Relaxed surfaces of Zr3Al3C5 (P63/mmc)

Miller indices refer to the conventional cell with roughly a = 3.3 Å, c = 27.6 Å. A slab's termination, or an adsorbate's site, needn't be the most stable one. Unless it was free, the lattice is the bulk crystal's, which may come from another functional.

A (10-10) slab (24 Al, 40 C and 24 Zr atoms), relaxed in r2SCAN:
88
Lattice="3.3484 0 0 0 27.6382 0 0 0 31.4324" pbc="T T F"
C 0 20.729 7.569
Al 0 18.803 7.772
Al 0 22.654 7.772
C 1.674 18.02 8.536
Al 1.674 20.729 8.505
C 1.674 23.437 8.536
Zr 0 16.519 9.651
Zr 0 24.939 9.651
C 1.674 15.254 10.474
Al 1.674 18.747 10.468
C 1.674 20.729 10.492
Al 1.674 22.71 10.468
C 1.674 26.203 10.474
C 0 18.022 11.407
C 0 23.435 11.407
Zr 0 13.88 11.517
Al 0 20.729 11.454
Zr 0 27.577 11.517
C 1.674 1.343 12.335
C 1.674 12.476 12.335
Zr 1.674 16.487 12.455
Zr 1.674 24.971 12.455
Zr 0 2.617 13.308
Zr 0 11.203 13.308
C 0 15.202 13.34
C 0 26.255 13.34
Al 0 18.734 13.378
C 0 20.729 13.391
Al 0 22.723 13.378
C 1.674 4.218 14.186
Al 1.674 6.91 14.218
C 1.674 9.601 14.186
Zr 1.674 13.831 14.313
C 1.674 18.071 14.327
C 1.674 23.386 14.327
Zr 1.674 27.626 14.313
Al 1.674 20.729 14.368
Al 0 4.886 15.088
C 0 6.91 15.1
Al 0 8.933 15.088
C 0 1.41 15.193
C 0 12.409 15.193
Zr 0 16.497 15.289
Zr 0 24.96 15.289
Zr 1.674 2.678 16.143
Zr 1.674 11.141 16.143
C 1.674 15.229 16.24
C 1.674 26.228 16.24
Al 1.674 18.705 16.344
C 1.674 20.729 16.332
Al 1.674 22.753 16.344
Zr 0 0.012 17.12
C 0 4.252 17.106
Al 0 6.91 17.064
C 0 9.567 17.106
Zr 0 13.807 17.12
C 0 18.037 17.246
Al 0 20.729 17.215
C 0 23.42 17.246
C 1.674 6.91 18.042
C 1.674 1.383 18.092
Al 1.674 4.915 18.054
Al 1.674 8.904 18.054
C 1.674 12.436 18.092
Zr 1.674 16.436 18.125
Zr 1.674 25.022 18.125
Zr 0 2.668 18.978
Zr 0 11.151 18.978
C 0 15.162 19.098
C 0 26.296 19.098
Zr 1.674 0.061 19.916
Zr 1.674 13.758 19.916
C 1.674 4.203 20.025
Al 1.674 6.91 19.979
C 1.674 9.616 20.025
C 0 6.91 20.941
C 0 1.435 20.959
Al 0 4.928 20.965
Al 0 8.891 20.965
C 0 12.384 20.959
Zr 1.674 2.7 21.782
Zr 1.674 11.12 21.782
C 0 4.201 22.897
Al 0 6.91 22.927
C 0 9.618 22.897
Al 1.674 4.984 23.66
Al 1.674 8.835 23.66
C 1.674 6.91 23.864

A (0001) slab (6 Al, 10 C and 6 Zr atoms), relaxed in r2SCAN with the first 14 atoms held:
22
Lattice="3.3484 0 0 -1.6742 2.8998 0 0 0 40.631" pbc="T T F"
Zr 0 0 12.402
C 1.674 0.967 13.79
Zr 0 1.933 15.043
C 0 0 16.616
Al 1.674 0.967 17.305
Al 0 0 19.312
C 1.674 0.967 19.312
Al 1.674 0.967 21.319
C 0 0 22.008
Zr 0 1.933 23.581
C 1.674 0.967 24.834
Zr 0 0 26.221
C 0 1.933 27.609
Zr 1.674 0.967 28.862
Al 0 1.933 7.559
C 0 0 8.053
Zr 1.674 0.967 9.809
C 0 1.933 11.007
C 0 0 30.299
Al 0 1.933 31.17
C 0 1.933 33.142
Al 0 0 33.335

A (10-16) slab (30 Al, 50 C and 30 Zr atoms), relaxed in r2SCAN:
110
Lattice="3.3484 0 0 0 32.6588 0 0 0 30.1426" pbc="T T F"
C 0 3.345 7.848
Zr 0 1.106 8.584
Al 1.674 3.368 8.698
Al 0 5.188 8.658
C 0 31.765 9.451
C 1.674 5.369 9.598
Al 1.674 19.386 9.732
C 0 18.254 9.923
C 1.674 1.775 9.953
C 0 14.922 10.149
Zr 1.674 16.467 10.091
C 0 11.618 10.302
Zr 1.674 13.209 10.3
C 0 8.313 10.445
Zr 0 29.525 10.414
Al 1.674 7.145 10.546
Zr 1.674 9.977 10.456
C 1.674 21.141 10.501
Zr 1.674 32.226 10.792
Al 0 2.073 11.214
C 0 27.507 11.276
Al 1.674 4.599 11.444
Al 0 20.794 11.376
Al 1.674 22.887 11.426
C 1.674 30.158 11.766
Al 0 17.948 11.973
Zr 0 25.403 11.953
C 0 3.804 12.151
C 1.674 16.76 12.35
C 0 0.518 12.508
C 1.674 13.364 12.55
Zr 0 14.941 12.456
C 1.674 6.487 12.715
C 1.674 9.994 12.688
Zr 0 11.671 12.668
C 0 22.924 12.694
Zr 1.674 28.036 12.692
Zr 0 8.379 12.781
C 0 19.628 13.002
Al 0 5.463 13.304
Zr 0 30.787 13.346
C 1.674 25.838 13.457
Al 1.674 0.545 13.623
Al 0 2.704 13.805
Al 1.674 19.244 13.904
Al 0 21.345 14.005
Zr 1.674 23.731 14.333
C 0 28.709 14.31
Al 1.674 16.394 14.398
C 1.674 2.246 14.685
C 0 15.261 14.84
Zr 1.674 13.42 14.865
C 0 11.847 15.01
C 1.674 31.632 14.958
C 0 8.453 15.133
Zr 1.674 10.15 15.071
Zr 0 26.479 15.071
C 1.674 21.327 15.184
C 0 5.038 15.302
Zr 1.674 6.88 15.277
C 1.674 18.054 15.458
Al 1.674 3.906 15.744
C 0 24.249 15.833
Zr 1.674 29.227 15.809
Al 0 31.613 16.138
Al 1.674 1.056 16.238
Al 0 17.596 16.338
Al 1.674 19.754 16.519
C 1.674 27.12 16.685
Al 0 14.837 16.839
Zr 0 22.171 16.797
C 0 0.671 17.141
Zr 0 11.921 17.362
C 1.674 13.812 17.428
C 0 30.035 17.449
Zr 0 8.629 17.474
C 1.674 10.306 17.454
Zr 1.674 24.922 17.451
C 1.674 6.936 17.593
C 0 19.782 17.635
Zr 0 5.359 17.687
C 1.674 3.539 17.792
C 0 16.496 17.992
Al 0 2.352 18.17
Zr 0 27.555 18.189
C 1.674 22.8 18.376
Al 1.674 15.701 18.698
Al 1.674 30.071 18.716
Al 0 32.164 18.767
Al 0 18.226 18.929
C 0 25.451 18.867
Zr 1.674 20.733 19.35
Al 1.674 13.155 19.597
C 1.674 31.817 19.642
Zr 1.674 10.323 19.686
C 0 11.987 19.698
Zr 0 23.434 19.728
Zr 1.674 7.09 19.843
C 0 8.681 19.841
C 0 5.378 19.994
Zr 1.674 3.833 20.052
C 0 2.045 20.219
C 1.674 18.525 20.189
Al 1.674 0.914 20.411
C 1.674 14.931 20.545
C 0 21.193 20.692
Al 1.674 16.931 21.444
Al 0 15.112 21.485
Zr 0 19.193 21.559
C 0 16.955 22.294

A (10-18) slab (30 Al, 50 C and 30 Zr atoms), relaxed in r2SCAN:
110
Lattice="3.3484 0 0 0 36.0839 0 0 0 25.7986" pbc="T T F"
C 1.674 12.815 7.693
Zr 1.674 18.287 7.663
Al 1.674 27.911 8.008
Al 0 12.114 8.111
Al 0 32.907 8.125
C 1.674 34.137 8.126
C 1.674 16.362 8.203
C 0 23.285 8.217
C 1.674 1.366 8.324
Zr 0 35.759 8.289
Zr 0 2.932 8.496
Al 0 30.371 8.46
C 1.674 4.674 8.569
Zr 0 6.189 8.72
C 1.674 8.018 8.817
Al 0 9.094 8.839
Al 1.674 14.407 8.754
Zr 0 21.305 8.751
C 0 18.918 8.963
C 1.674 29.572 9.191
Zr 1.674 23.975 9.329
C 1.674 26.436 9.257
C 0 10.853 9.714
Zr 0 16.608 9.722
C 0 14.358 10.143
C 1.674 21.646 10.222
Al 0 26.19 10.185
C 0 32.198 10.282
Zr 1.674 33.955 10.446
C 0 35.593 10.52
Al 1.674 28.147 10.606
Al 1.674 31.018 10.583
Zr 1.674 1.153 10.672
C 0 2.843 10.746
Al 1.674 10.431 10.66
Al 1.674 7.45 10.82
Zr 1.674 19.337 10.786
Zr 1.674 4.423 10.88
C 0 6.211 10.983
Al 0 12.509 10.96
C 1.674 17.06 11.311
C 0 24.492 11.376
C 0 27.755 11.545
Zr 1.674 14.794 11.849
Zr 0 22.025 11.802
C 1.674 9.019 12.029
C 1.674 12.275 12.166
C 0 19.77 12.361
Al 1.674 24.318 12.448
C 1.674 30.466 12.574
Zr 0 32.231 12.723
Al 0 29.244 12.785
C 1.674 33.818 12.801
Al 0 8.558 12.946
Zr 0 17.441 12.899
Al 0 26.323 12.853
Zr 0 35.483 12.899
C 1.674 1.063 12.997
Al 0 5.637 13.014
Zr 0 2.65 13.076
C 1.674 4.415 13.224
Al 1.674 10.563 13.351
C 0 15.111 13.437
C 1.674 22.606 13.633
C 1.674 25.862 13.769
Zr 1.674 20.088 13.95
Zr 0 12.857 13.997
C 0 7.126 14.254
C 0 10.389 14.423
C 1.674 17.822 14.488
Al 0 22.372 14.838
C 0 28.67 14.815
Zr 1.674 30.458 14.919
Zr 1.674 15.545 15.013
Al 1.674 27.431 14.978
Al 1.674 24.45 15.138
C 0 32.038 15.053
Zr 1.674 33.729 15.127
Al 1.674 3.863 15.215
Al 1.674 6.735 15.192
C 0 35.373 15.278
Zr 1.674 0.926 15.353
C 0 2.683 15.516
Al 0 8.692 15.613
C 1.674 13.235 15.576
C 0 20.524 15.655
Zr 0 18.274 16.076
C 0 24.028 16.085
C 1.674 8.445 16.542
Zr 1.674 10.906 16.47
C 1.674 5.31 16.607
C 0 15.963 16.836
Zr 0 13.576 17.048
Al 1.674 20.474 17.044
Al 0 25.787 16.96
C 1.674 26.864 16.982
Zr 0 28.692 17.078
C 1.674 30.207 17.23
Al 0 4.51 17.339
Zr 0 31.949 17.303
C 1.674 33.516 17.475
Zr 0 35.206 17.509
C 0 11.597 17.581
C 1.674 18.519 17.596
C 1.674 0.744 17.672
Al 0 1.974 17.674
Al 0 22.768 17.687
Al 1.674 6.97 17.79
Zr 1.674 16.595 18.135
C 1.674 22.066 18.106

A (10-16) slab (30 Al, 50 C and 30 Zr atoms), relaxed in r2SCAN:
110
Lattice="3.3484 0 0 0 32.6588 0 0 0 27.2703" pbc="T T F"
Al 0 6.311 7.756
Al 0 24.268 7.836
C 0 31.479 8.055
C 1.674 5.597 8.166
Zr 1.674 26.528 8.235
Al 1.674 19.334 8.38
C 0 18.242 8.61
C 1.674 2.003 8.697
C 0 14.912 8.785
Zr 1.674 16.449 8.763
Zr 0 29.592 8.846
C 0 11.586 8.874
Zr 1.674 13.211 8.9
C 0 8.192 8.971
Zr 1.674 9.971 9.029
C 1.674 24.465 9.046
Zr 1.674 32.374 9.062
C 1.674 21.064 9.179
Al 1.674 3.995 9.332
Al 1.674 7.1 9.477
C 0 27.277 9.496
Al 0 2.014 9.567
Al 0 20.647 10.034
Al 1.674 22.759 10.142
C 1.674 30.148 10.255
C 0 3.834 10.525
Al 0 17.907 10.674
Zr 0 25.175 10.664
C 0 0.449 10.956
C 1.674 16.736 11.024
C 1.674 13.368 11.138
Zr 0 14.931 11.118
Zr 1.674 27.998 11.197
C 1.674 10.031 11.252
Zr 0 11.683 11.25
C 1.674 6.692 11.449
Zr 0 8.425 11.422
C 0 22.893 11.398
Al 0 5.449 11.65
C 0 19.585 11.71
Zr 0 30.837 11.725
Al 1.674 0.55 12.024
Al 0 2.708 12.137
C 1.674 25.808 12.108
Al 1.674 19.204 12.63
Al 0 21.318 12.695
C 0 28.678 12.704
C 1.674 2.264 13.079
Al 1.674 16.379 13.118
Zr 1.674 23.704 13.08
C 1.674 31.622 13.394
Zr 1.674 13.427 13.518
C 0 15.226 13.495
Zr 1.674 10.15 13.635
C 0 11.823 13.561
Zr 0 26.479 13.635
C 0 8.477 13.709
C 0 5.073 13.775
Zr 1.674 6.872 13.753
C 1.674 21.336 13.876
Al 1.674 3.92 14.152
C 1.674 18.036 14.191
Zr 1.674 29.255 14.19
Al 1.674 1.096 14.64
C 0 24.28 14.566
Al 0 31.641 14.575
Al 0 17.592 15.133
Al 1.674 19.75 15.246
C 1.674 27.15 15.162
Zr 0 22.121 15.545
C 0 0.715 15.56
Al 0 14.851 15.62
Zr 0 11.875 15.848
C 1.674 13.608 15.822
C 0 30.065 15.872
Zr 0 8.617 16.02
C 1.674 10.269 16.018
C 1.674 6.932 16.132
Zr 1.674 24.96 16.073
C 1.674 3.563 16.246
Zr 0 5.369 16.152
C 0 19.851 16.315
Al 0 2.393 16.596
Zr 0 27.784 16.607
C 0 16.465 16.746
C 1.674 22.81 17.015
Al 1.674 30.199 17.129
Al 0 32.311 17.236
Al 0 18.285 17.703
Al 1.674 13.2 17.794
C 0 25.682 17.774
Al 1.674 16.305 17.939
C 1.674 31.894 18.092
Zr 1.674 10.329 18.241
Zr 1.674 20.584 18.209
C 1.674 28.493 18.224
C 0 12.108 18.299
Zr 1.674 7.089 18.371
C 0 8.714 18.396
Zr 0 23.366 18.424
Zr 1.674 3.851 18.508
C 0 5.387 18.485
C 1.674 18.297 18.573
C 0 2.057 18.66
Al 1.674 0.966 18.891
Zr 1.674 26.43 19.035
C 1.674 14.702 19.105
C 0 21.479 19.215
Al 0 28.691 19.434
Al 0 13.989 19.515

A (10-15) slab (24 Al, 40 C and 24 Zr atoms), relaxed in r2SCAN with the first 41 atoms held:
88
Lattice="3.3484 0 0 1.6742 31.2105 0 0 0 26.9495" pbc="T T F"
Al 3.348 18.375 11.273
Zr 1.674 0.093 11.506
Al 3.348 2.545 11.701
C 3.348 23.438 11.746
Al 1.674 4.772 11.777
C 1.674 17.316 11.809
Zr 3.348 15.474 11.934
C 1.674 13.915 12.208
C 3.348 20.152 12.205
C 1.674 26.39 12.203
Zr 3.348 12.237 12.419
C 3.348 4.322 12.633
C 1.674 10.56 12.631
C 3.348 29.296 12.636
Zr 3.348 9.001 12.905
C 1.674 7.159 13.03
C 3.348 1.037 13.093
Al 1.674 19.703 13.061
Al 3.348 21.93 13.138
Zr 1.674 24.382 13.333
Al 3.348 6.1 13.566
Zr 3.348 27.169 13.703
Al 1.674 17.028 13.841
Zr 1.674 29.956 14.074
Al 1.674 1.198 14.269
Al 3.348 3.424 14.345
C 1.674 22.09 14.314
C 3.348 15.969 14.377
Zr 1.674 14.126 14.502
C 3.348 12.568 14.776
C 1.674 18.805 14.773
C 3.348 25.042 14.771
Zr 1.674 10.89 14.987
C 1.674 2.975 15.201
C 3.348 9.213 15.199
C 1.674 27.949 15.204
Zr 1.674 7.654 15.473
C 3.348 5.812 15.598
Al 3.348 18.356 15.629
Al 1.674 20.583 15.706
C 3.348 30.901 15.661
C 1.674 0.416 7.799
C 3.348 3.702 8.321
Zr 3.348 29.764 8.731
Zr 3.348 1.361 8.762
Al 1.674 19.698 8.963
Al 3.348 5.508 9.097
Al 1.674 3.65 9.16
C 3.348 18.576 9.212
Zr 1.674 16.806 9.495
C 1.674 21.49 9.643
C 3.348 15.283 9.665
C 3.348 27.735 9.848
C 1.674 5.727 10.024
Zr 1.674 13.548 9.951
C 1.674 30.507 10.041
C 3.348 11.985 10.087
Zr 1.674 10.311 10.407
Al 3.348 21.181 10.522
Al 1.674 23.264 10.507
C 1.674 2.266 10.63
C 3.348 8.708 10.587
Zr 3.348 25.775 10.766
Al 1.674 7.499 10.88
Zr 1.674 28.471 11.144
Zr 3.348 23.04 15.879
Al 1.674 4.714 16.132
Zr 1.674 25.705 16.228
Al 3.348 15.638 16.541
Zr 3.348 28.746 16.525
C 1.674 14.457 16.837
Al 1.674 1.966 16.899
C 3.348 20.876 16.872
Zr 3.348 12.818 17.001
Al 1.674 31.054 17.012
C 1.674 23.642 17.206
C 1.674 11.157 17.321
C 3.348 17.457 17.418
Zr 3.348 9.58 17.457
C 1.674 7.849 17.741
C 3.348 1.652 17.775
Zr 3.348 6.319 17.9
C 1.674 4.547 18.194
Al 3.348 19.447 18.311
Zr 1.674 21.709 18.25
Al 1.674 17.63 18.357
Al 3.348 3.437 18.462
C 1.674 19.511 19.132

A (10-14) slab (24 Al, 40 C and 24 Zr atoms), relaxed in r2SCAN with the first 34 atoms held:
88
Lattice="3.3484 0 0 0 29.9736 0 0 0 26.3578" pbc="T T F"
Zr 1.674 12.559 11.081
C 0 11.029 11.488
Al 1.674 19.094 11.727
Zr 0 21.554 11.712
Al 0 1.882 11.842
Zr 1.674 9.376 11.842
Al 0 16.869 11.842
Zr 1.674 24.363 11.842
Zr 0 27.171 11.972
Al 1.674 29.631 11.956
C 0 7.722 12.196
Zr 1.674 6.193 12.603
C 1.674 1.508 12.733
Al 0 14.27 12.848
C 0 4.368 12.885
C 0 19.355 12.885
C 1.674 22.335 13.088
C 0 25.268 13.27
Al 1.674 3.359 13.51
C 1.674 13.261 13.473
C 1.674 28.248 13.473
C 0 16.121 13.625
Zr 0 11.436 13.755
C 1.674 9.907 14.161
Al 0 17.972 14.401
Zr 1.674 20.432 14.385
Al 1.674 0.76 14.516
Zr 0 8.254 14.516
Al 1.674 15.747 14.516
Zr 0 23.24 14.516
Zr 1.674 26.049 14.646
Al 0 28.509 14.63
C 1.674 6.6 14.87
Zr 0 5.071 15.277
Al 0 16.474 7.703
C 1.674 15.41 8.079
C 0 27.311 8.234
C 0 18.3 8.261
C 1.674 0.598 8.48
Zr 0 13.655 8.523
C 1.674 12.157 8.83
Al 0 20.163 8.829
Al 1.674 2.451 9.104
Al 1.674 18.038 9.149
Zr 1.674 22.449 9.127
Zr 1.674 28.314 9.11
Al 0 0.613 9.332
Zr 0 10.463 9.268
Zr 0 25.551 9.294
C 1.674 8.919 9.544
C 0 2.707 10.024
Zr 0 7.285 10.002
Al 1.674 15.419 10.149
C 1.674 20.505 10.172
C 1.674 5.705 10.324
C 0 23.38 10.292
C 1.674 26.311 10.599
Al 0 4.532 10.727
C 0 14.35 10.729
C 1.674 17.238 10.949
C 0 29.308 10.911
C 0 0.391 15.409
C 1.674 18.295 15.447
C 1.674 3.279 15.629
Al 1.674 13.098 15.631
C 0 21.292 15.759
C 0 11.924 16.034
C 1.674 24.223 16.066
Al 0 2.21 16.209
C 0 27.098 16.186
C 1.674 14.923 16.333
Zr 1.674 10.344 16.356
C 0 8.711 16.814
Al 1.674 17.016 17.025
Zr 1.674 7.166 17.09
Zr 1.674 22.052 17.064
Zr 0 19.289 17.248
Zr 0 25.154 17.231
Al 0 29.565 17.209
Al 0 15.178 17.253
C 0 5.473 17.528
Al 1.674 27.44 17.529
Zr 1.674 3.974 17.835
C 0 17.031 17.878
C 1.674 20.292 18.124
C 1.674 29.303 18.097
C 0 2.22 18.279
Al 1.674 1.155 18.654

A (10-13) slab (24 Al, 40 C and 24 Zr atoms), relaxed in r2SCAN with the first 33 atoms held:
88
Lattice="3.3484 0 0 1.6742 28.975 0 0 0 27.7305" pbc="T T F"
Al 3.348 18.031 11.791
Al 3.348 5.603 11.932
C 3.348 12.183 11.977
C 3.348 0.537 12.364
C 3.348 26.526 12.438
Zr 1.674 10.57 12.482
C 1.674 23.589 12.527
C 3.348 20.602 12.6
C 3.348 8.956 12.988
Al 3.348 15.536 13.032
Al 3.348 3.108 13.174
Al 1.674 0.903 13.493
Zr 1.674 7.471 13.534
C 3.348 17.451 13.635
C 1.674 14.589 13.747
Zr 1.674 27.43 13.736
Zr 3.348 24.622 13.865
C 3.348 5.68 13.983
Zr 1.674 21.813 13.995
C 1.674 2.818 14.096
Zr 3.348 12.798 14.197
Al 3.348 19.365 14.237
Al 1.674 17.16 14.557
Al 1.674 4.733 14.698
C 1.674 11.313 14.743
C 3.348 28.641 15.13
Zr 3.348 9.699 15.248
C 1.674 25.655 15.204
C 3.348 22.718 15.293
C 1.674 19.732 15.366
C 1.674 8.085 15.754
Al 1.674 14.665 15.798
Al 1.674 2.238 15.94
Al 3.348 17.263 7.727
C 3.348 19.145 8.092
C 1.674 16.236 8.197
Al 3.348 21.065 8.478
Zr 3.348 26.334 8.549
Zr 1.674 23.403 8.593
Zr 3.348 14.521 8.814
Al 1.674 18.969 9.002
C 1.674 13.058 9.252
C 1.674 27.263 9.623
C 3.348 24.449 9.717
Zr 3.348 11.413 9.831
C 1.674 21.51 9.8
C 1.674 1.539 9.9
C 1.674 9.881 10.244
Al 1.674 16.432 10.249
Al 1.674 3.48 10.378
Al 3.348 1.705 10.73
Zr 3.348 8.291 10.857
C 3.348 15.428 10.936
C 1.674 18.321 10.867
Zr 3.348 28.451 10.9
Zr 1.674 25.489 11.162
C 3.348 3.75 11.292
C 1.674 6.729 11.348
Zr 3.348 22.622 11.25
Zr 1.674 13.668 11.49
Al 1.674 20.228 11.464
Zr 3.348 6.6 16.243
Al 3.348 0.04 16.264
C 3.348 13.527 16.379
C 1.674 16.502 16.429
Zr 3.348 26.594 16.475
Zr 1.674 23.699 16.66
C 1.674 4.84 16.788
C 3.348 1.952 16.857
Zr 1.674 11.976 16.874
Zr 3.348 20.876 16.914
Al 1.674 18.593 17.022
Al 3.348 16.769 17.34
Al 3.348 3.834 17.483
C 3.348 10.384 17.485
C 1.674 21.897 17.759
Zr 1.674 8.854 17.9
C 3.348 18.666 17.859
C 1.674 27.782 17.94
C 3.348 24.961 18.018
C 3.348 7.211 18.474
Al 3.348 1.263 18.714
Zr 1.674 5.744 18.916
Zr 1.674 25.832 19.098
Al 3.348 28.186 19.229
C 3.348 4.049 19.533
C 1.674 1.129 19.636
Al 1.674 3.005 19.992
